Relaxed crystal structures

Cs2Au (R3m), relaxed in r2SCAN+rVV10:
{"group": "R3m", "cell": {"a": 4.927, "c": 27.23}, "sites": [["Au", "3a", 0, 0, 0], ["Cs", "3a", 0, 0, 0.2548], ["Cs", "3a", 0, 0, 0.4118]]}

Ba2As (R3m), relaxed in r2SCAN+rVV10:
{"group": "R3m", "cell": {"a": 4.629, "c": 24.076}, "sites": [["As", "3a", 0, 0, 0], ["Ba", "3a", 0, 0, 0.2569], ["Ba", "3a", 0, 0, 0.4087]]}

BaSrPt (R3m), relaxed in r2SCAN+rVV10:
{"group": "R3m", "cell": {"a": 4.462, "c": 21.45}, "sites": [["Pt", "3a", 0, 0, 0], ["Ba", "3a", 0, 0, 0.2544], ["Sr", "3a", 0, 0, 0.7404]]}

BaSrIr (F-43m), relaxed in r2SCAN+rVV10:
{"group": "F-43m", "cell": {"a": 7.28}, "sites": [["Ba", "4a", 0, 0, 0], ["Sr", "4b", 0.5, 0.5, 0.5], ["Ir", "4c", 0.25, 0.25, 0.25]]}

CsRbAg (R3m), relaxed in r2SCAN+rVV10:
{"group": "R3m", "cell": {"a": 5.087, "c": 26.167}, "sites": [["Ag", "3a", 0, 0, 0], ["Cs", "3a", 0, 0, 0.2497], ["Rb", "3a", 0, 0, 0.7426]]}

CsRbAu (R3m), relaxed in r2SCAN+rVV10:
{"group": "R3m", "cell": {"a": 4.95, "c": 25.429}, "sites": [["Au", "3a", 0, 0, 0], ["Cs", "3a", 0, 0, 0.2533], ["Rb", "3a", 0, 0, 0.7411]]}

RaBaPt (R3m), relaxed in r2SCAN+rVV10:
{"group": "R3m", "cell": {"a": 4.613, "c": 22.335}, "sites": [["Pt", "3a", 0, 0, 0], ["Ra", "3a", 0, 0, 0.2548], ["Ba", "3a", 0, 0, 0.7393]]}

BaSrPd (R3m), relaxed in r2SCAN+rVV10:
{"group": "R3m", "cell": {"a": 4.487, "c": 21.451}, "sites": [["Pd", "3a", 0, 0, 0], ["Ba", "3a", 0, 0, 0.2528], ["Sr", "3a", 0, 0, 0.7423]]}

RaBaAs (R3m), relaxed in r2SCAN+rVV10:
{"group": "R3m", "cell": {"a": 4.791, "c": 24.719}, "sites": [["As", "3a", 0, 0, 0], ["Ra", "3a", 0, 0, 0.2581], ["Ba", "3a", 0, 0, 0.7347]]}

Ra2Pt (R3m), relaxed in r2SCAN+rVV10:
{"group": "R3m", "cell": {"a": 4.504, "c": 24.075}, "sites": [["Pt", "3a", 0, 0, 0], ["Ra", "3a", 0, 0, 0.2536], ["Ra", "3a", 0, 0, 0.4127]]}

RaBaPt (P3m1), relaxed in r2SCAN+rVV10:
{"group": "P3m1", "cell": {"a": 4.598, "c": 7.541}, "sites": [["Pt", "1a", 0, 0, 0], ["Ra", "1b", "1/3", "2/3", 0.2335], ["Ba", "1c", "2/3", "1/3", 0.7834]]}

RaBaPt (R-3m), relaxed in r2SCAN+rVV10:
{"group": "R-3m", "cell": {"a": 4.611, "c": 44.725}, "sites": [["Pt", "6c", 0, 0, 0.2519], ["Ra", "6c", 0, 0, 0.1207], ["Ba", "6c", 0, 0, 0.3785]]}
